Relaxed structures: I4/mmm TiAl3(112) on Cmcm YSi(010)

6 cells of TiAl3(112) on 10 of YSi(010), with [02-1] along [101]; the film is strained by +2.2% and −1.9% in the plane and −0.1% along its normal. The learned potential PET-MAD placed the film on the substrate, for up to three pairs of terminations. DFT then relaxed up to 6 Å on each side of the interface, with the rest of the substrate held and the rest of the film rigid, and the same atoms of each slab alone.

The interface (108 Al, 60 Si, 36 Ti and 60 Y atoms), relaxed in r2SCAN+rVV10:
264
Lattice="7.6737 8.5524 0 -7.6737 12.8287 0 0 0 40.96" pbc="T T F"
Y -0.968 4.282 6.778
Y 2.869 4.282 6.778
Y -4.804 8.559 6.778
Y -0.968 8.559 6.778
Y 2.869 8.559 6.778
Y 6.706 8.559 6.778
Y -4.804 12.835 6.778
Y -0.968 12.835 6.778
Y 2.869 12.835 6.778
Y -0.968 17.111 6.778
Si 0.952 2.142 7.38
Si -2.885 6.419 7.38
Si 0.952 6.419 7.38
Si 4.788 6.419 7.38
Si -2.885 10.695 7.38
Si 0.952 10.695 7.38
Si 4.788 10.695 7.38
Si -2.885 14.971 7.38
Si 0.952 14.971 7.38
Si 0.952 19.247 7.38
Si -0.965 2.14 8.957
Si -0.965 6.416 8.957
Si 2.872 6.416 8.957
Si -4.801 10.692 8.957
Si -0.965 10.692 8.957
Si 2.872 10.692 8.957
Si -4.801 14.969 8.957
Si -0.965 14.969 8.957
Si 2.872 14.969 8.957
Si -0.965 19.245 8.957
Y 0.956 4.276 9.665
Y -2.88 8.552 9.665
Y 0.956 8.552 9.665
Y 4.793 8.552 9.665
Y -6.717 12.828 9.665
Y -2.881 12.828 9.665
Y 0.956 12.828 9.665
Y 4.793 12.828 9.665
Y -2.881 17.104 9.665
Y 0.956 17.104 9.665
Y -0.959 2.138 11.959
Y -0.959 6.414 11.959
Y 2.878 6.414 11.959
Y -4.796 10.691 11.959
Y -0.959 10.691 11.959
Y 2.878 10.691 11.959
Y -4.796 14.967 11.959
Y -0.959 14.967 11.959
Y 2.878 14.967 11.959
Y -0.959 19.243 11.959
Si 0.959 4.276 12.639
Si -2.878 8.552 12.639
Si 0.959 8.552 12.639
Si 4.796 8.552 12.639
Si -6.715 12.829 12.639
Si -2.878 12.829 12.639
Si 0.959 12.829 12.639
Si 4.796 12.829 12.639
Si -2.878 17.105 12.639
Si 0.959 17.105 12.639
Si -0.959 4.276 14.234
Si 2.878 4.276 14.234
Si -4.796 8.552 14.234
Si -0.959 8.552 14.234
Si 2.878 8.552 14.234
Si 6.715 8.552 14.234
Si -4.796 12.829 14.234
Si -0.959 12.829 14.234
Si 2.878 12.829 14.234
Si -0.959 17.105 14.234
Y 0.959 2.138 14.914
Y -2.878 6.414 14.914
Y 0.959 6.414 14.914
Y 4.796 6.414 14.914
Y -2.878 10.691 14.914
Y 0.959 10.691 14.914
Y 4.796 10.691 14.914
Y -2.878 14.967 14.914
Y 0.959 14.967 14.914
Y 0.959 19.243 14.914
Y 2.85 4.256 17.192
Y -4.8 8.559 17.213
Y -0.946 8.565 17.243
Y 6.678 8.551 17.229
Y -4.805 12.82 17.192
Y -0.959 12.834 17.222
Y -0.972 17.096 17.186
Y -0.989 4.269 17.268
Y 2.871 8.558 17.251
Y 2.902 12.847 17.274
Si -2.902 14.951 17.838
Si 0.935 19.243 17.844
Si 0.915 2.115 17.92
Si 0.941 6.4 17.898
Si 4.776 6.386 17.867
Si -2.858 10.709 17.88
Si 0.965 10.721 17.937
Si 0.978 14.999 17.919
Si -2.879 6.45 17.973
Si 4.788 10.674 17.987
Si 2.863 6.336 19.42
Si -4.831 10.681 19.369
Si -4.798 14.954 19.376
Si -1 14.96 19.393
Si -0.999 19.222 19.407
Si -0.956 10.732 19.493
Si -0.969 2.063 19.601
Si -0.911 6.416 19.576
Si 2.829 10.715 19.61
Si 2.89 15.066 19.578
Y -2.875 17.029 20.085
Y 0.928 4.221 20.172
Y 0.985 8.539 20.169
Y 4.751 8.474 20.242
Y -2.853 8.646 20.186
Y -6.665 12.79 20.159
Y -2.938 12.818 20.189
Y 4.8 12.823 20.224
Y 0.965 12.929 20.178
Y 0.883 17.15 20.168
Al -5.243 10.679 22.167
Al 2.977 5.847 22.251
Al -1.497 15.074 22.439
Ti -0.835 1.433 22.638
Al 4.317 10.732 22.648
Al -0.873 12.125 22.625
Ti 0.352 6.373 22.701
Al -2.188 7.08 22.703
Al -3.99 15.74 22.737
Ti 2.935 16.24 22.709
Al -0.221 19.983 22.672
Al 2.365 8.56 22.835
Al -0.254 9.258 22.818
Ti 1.726 11.291 22.766
Al -5.883 13.792 22.834
Al -1.446 4.258 22.853
Al -2.859 10.031 22.907
Al 3.521 13.467 22.872
Al 1.025 14.262 22.894
Ti -2.172 17.843 22.897
Al 1.074 3.642 23.006
Al 4.949 7.807 23.037
Ti -3.463 12.774 23.016
Al 0.433 17.274 22.971
Al 2.004 7.105 25.03
Ti -1.213 10.679 25.014
Al 5.832 11.386 25.042
Ti -6.275 12.115 25.027
Al -1.837 13.545 25.038
Al 2.034 17.822 25.042
Al 0.705 2.132 25.118
Ti 2.663 4.296 25.061
Al 0.089 5.036 25.101
Ti -2.499 5.682 25.063
Al 4.548 6.378 25.138
Al -0.557 7.808 25.053
Al -3.128 8.498 25.072
Al 6.513 8.589 25.075
Ti 3.905 9.268 25.08
Al 1.346 9.957 25.082
Al 3.266 12.078 25.077
Al 0.714 12.782 25.081
Al -4.383 14.253 25.105
Al 2.612 14.958 25.089
Ti 0.053 15.65 25.069
Al -2.483 16.356 25.07
Al -0.561 18.583 25.076
Al -3.756 11.362 25.152
Al 0.376 0.704 27.358
Al 2.288 2.849 27.354
Ti -0.267 3.558 27.354
Al 4.208 4.988 27.353
Al 1.655 5.693 27.358
Al -0.908 6.413 27.353
Al -3.461 7.118 27.358
Ti 6.127 7.122 27.354
Al 3.567 7.838 27.354
Ti 1.012 8.547 27.354
Al -1.549 9.263 27.354
Ti -4.104 9.972 27.354
Al 5.487 9.977 27.353
Al 2.934 10.682 27.358
Al 0.371 11.402 27.353
Al -2.182 12.107 27.358
Al -4.744 12.828 27.353
Al 4.846 12.827 27.354
Ti 2.291 13.536 27.354
Al -0.27 14.252 27.354
Ti -2.825 14.961 27.354
Al 1.65 16.391 27.353
Al -0.903 17.096 27.358
Al 1.009 19.241 27.354
Al -0.634 2.14 29.634
Al 1.286 4.279 29.634
Al -1.267 4.984 29.639
Ti 3.205 6.413 29.635
Al 0.645 7.129 29.634
Ti -1.911 7.838 29.635
Al 5.127 8.547 29.639
Al -4.471 8.554 29.634
Al 2.565 9.268 29.634
Al 0.012 9.973 29.639
Al -2.551 10.693 29.634
Al -5.104 11.398 29.639
Ti 4.484 11.402 29.635
Al 1.923 12.118 29.634
Ti -0.632 12.827 29.635
Al -3.192 13.543 29.634
Ti -5.747 14.253 29.635
Al 3.844 14.257 29.634
Al 1.291 14.962 29.639
Al -1.272 15.682 29.634
Al -3.825 16.387 29.639
Ti 0.647 17.816 29.635
Al -1.913 18.532 29.634
Al 0.007 20.671 29.634
Al 0.949 2.838 31.91
Al -1.615 3.565 31.908
Al 2.868 5.013 31.871
Al -2.247 6.439 31.871
Al 4.78 7.129 31.908
Al 2.228 7.827 31.91
Al -0.336 8.554 31.908
Al -2.888 9.252 31.91
Al -5.452 9.98 31.908
Al 4.147 10.002 31.871
Al -0.968 11.428 31.871
Al 3.507 12.816 31.91
Al -6.084 12.853 31.871
Al 0.943 13.543 31.908
Al -1.609 14.241 31.91
Al -4.173 14.969 31.908
Al 0.311 16.416 31.871
Al -0.33 19.23 31.91
Ti 0.3 5.687 31.952
Ti 6.695 9.25 31.952
Ti 1.579 10.676 31.952
Ti -3.537 12.101 31.952
Ti 2.858 15.664 31.952
Ti -2.258 17.09 31.952
Ti 2.541 3.597 34.11
Ti -2.575 5.022 34.11
Ti 3.82 8.586 34.11
Ti -1.296 10.011 34.11
Ti -6.411 11.437 34.11
Ti -0.017 15 34.11
Al 0.614 1.378 34.182
Al -0.071 4.088 34.222
Al 4.392 5.695 34.182
Al 1.893 6.367 34.182
Al -0.723 7.12 34.182
Al 6.324 7.652 34.222
Al -3.223 7.793 34.182
Al 1.208 9.077 34.222
Al -3.908 10.503 34.222
Al 5.671 10.684 34.182
Al 3.171 11.356 34.182
Al 0.556 12.109 34.182
Al -1.944 12.782 34.182
Al -4.56 13.534 34.182
Al 2.487 14.066 34.222
Al -2.629 15.491 34.222
Al 1.834 17.098 34.182
Al -0.665 17.771 34.182

The strained slab of I4/mmm TiAl3(112) alone (108 Al and 36 Ti atoms), relaxed in r2SCAN+rVV10:
144
Lattice="7.6737 8.5524 0 -7.6737 12.8287 0 0 0 25.6" pbc="T T F"
Al 2.991 5.854 7.019
Al -2.125 7.279 7.019
Al 4.27 10.844 7.02
Al -0.846 12.268 7.019
Al -5.961 13.695 7.02
Al 0.433 17.258 7.02
Al 1.012 3.592 7.105
Al -1.475 4.265 7.104
Al 4.919 7.828 7.104
Al 2.291 8.581 7.105
Al -0.197 9.253 7.104
Al -2.825 10.007 7.105
Al -5.312 10.679 7.104
Al 3.57 13.57 7.105
Al 1.082 14.242 7.105
Al -1.546 14.995 7.105
Al -4.033 15.668 7.104
Al -0.267 19.985 7.105
Ti 0.387 6.373 7.186
Ti 6.782 9.936 7.186
Ti 1.666 11.361 7.186
Ti -3.45 12.787 7.186
Ti 2.945 16.35 7.186
Ti -2.171 17.776 7.186
Ti 2.617 4.285 9.329
Ti -2.498 5.711 9.329
Ti 3.897 9.274 9.329
Ti -1.219 10.699 9.329
Ti -6.335 12.125 9.329
Ti 0.06 15.689 9.329
Al 0.686 2.136 9.374
Al 0.052 4.964 9.414
Al 4.537 6.402 9.379
Al 1.964 7.125 9.374
Al -0.579 7.828 9.379
Al 6.447 8.528 9.414
Al -3.151 8.551 9.374
Al 1.331 9.953 9.414
Al -3.785 11.378 9.414
Al 5.816 11.392 9.379
Al 3.243 12.114 9.374
Al 0.7 12.817 9.379
Al -1.872 13.539 9.374
Al -4.415 14.242 9.379
Al 2.61 14.942 9.414
Al -2.506 16.367 9.414
Al 1.979 17.806 9.379
Al -0.593 18.529 9.374
Al 0.354 0.708 11.664
Al 2.266 2.853 11.659
Ti -0.289 3.562 11.659
Al 4.186 4.992 11.659
Al 1.633 5.697 11.664
Al -0.93 6.417 11.659
Al -3.483 7.122 11.664
Ti 6.105 7.125 11.659
Al 3.545 7.842 11.659
Ti 0.99 8.551 11.659
Al -1.571 9.267 11.659
Ti -4.126 9.976 11.659
Al 5.465 9.981 11.659
Al 2.912 10.686 11.664
Al 0.349 11.406 11.659
Al -2.204 12.111 11.664
Al -4.766 12.832 11.659
Al 4.824 12.831 11.659
Ti 2.269 13.54 11.659
Al -0.292 14.256 11.659
Ti -2.847 14.965 11.659
Al 1.628 16.395 11.659
Al -0.925 17.1 11.664
Al 0.987 19.245 11.659
Al -0.656 2.144 13.939
Al 1.264 4.283 13.939
Al -1.289 4.988 13.944
Ti 3.183 6.417 13.94
Al 0.623 7.133 13.939
Ti -1.933 7.842 13.94
Al -4.493 8.558 13.939
Al 5.105 8.551 13.944
Al 2.543 9.272 13.939
Al -0.01 9.977 13.944
Al -2.573 10.697 13.939
Al -5.126 11.402 13.944
Ti 4.462 11.406 13.94
Al 1.901 12.122 13.939
Ti -0.654 12.831 13.94
Al -3.214 13.547 13.939
Ti -5.769 14.256 13.94
Al 3.822 14.261 13.939
Al 1.268 14.966 13.944
Al -1.294 15.686 13.939
Al -3.847 16.391 13.944
Ti 0.625 17.82 13.94
Al -1.935 18.536 13.939
Al -0.015 20.675 13.939
Al 0.927 2.842 16.215
Al -1.637 3.569 16.213
Al 2.846 5.017 16.176
Al -2.269 6.443 16.176
Al 4.758 7.133 16.213
Al 2.206 7.831 16.215
Al -0.358 8.558 16.213
Al -2.91 9.256 16.215
Al -5.474 9.984 16.213
Al 4.125 10.006 16.176
Al -0.99 11.431 16.176
Al 3.485 12.82 16.215
Al -6.106 12.857 16.176
Al 0.921 13.547 16.213
Al -1.631 14.245 16.215
Al -4.195 14.973 16.213
Al 0.289 16.42 16.176
Al -0.352 19.234 16.215
Ti 0.278 5.69 16.257
Ti 6.673 9.254 16.257
Ti 1.557 10.679 16.257
Ti -3.559 12.105 16.257
Ti 2.836 15.668 16.257
Ti -2.28 17.094 16.257
Ti 2.519 3.601 18.415
Ti -2.597 5.026 18.415
Ti 3.798 8.59 18.415
Ti -1.318 10.015 18.415
Ti -6.433 11.441 18.415
Ti -0.039 15.004 18.415
Al 0.592 1.382 18.487
Al -0.093 4.092 18.527
Al 4.37 5.699 18.487
Al 1.871 6.371 18.487
Al -0.745 7.124 18.487
Al 6.301 7.656 18.527
Al -3.245 7.797 18.487
Al 1.186 9.081 18.527
Al -3.93 10.506 18.527
Al 5.649 10.688 18.487
Al 3.149 11.36 18.487
Al 0.534 12.113 18.487
Al -1.966 12.786 18.487
Al -4.582 13.538 18.487
Al 2.465 14.07 18.527
Al -2.651 15.495 18.527
Al 1.812 17.102 18.487
Al -0.687 17.775 18.487
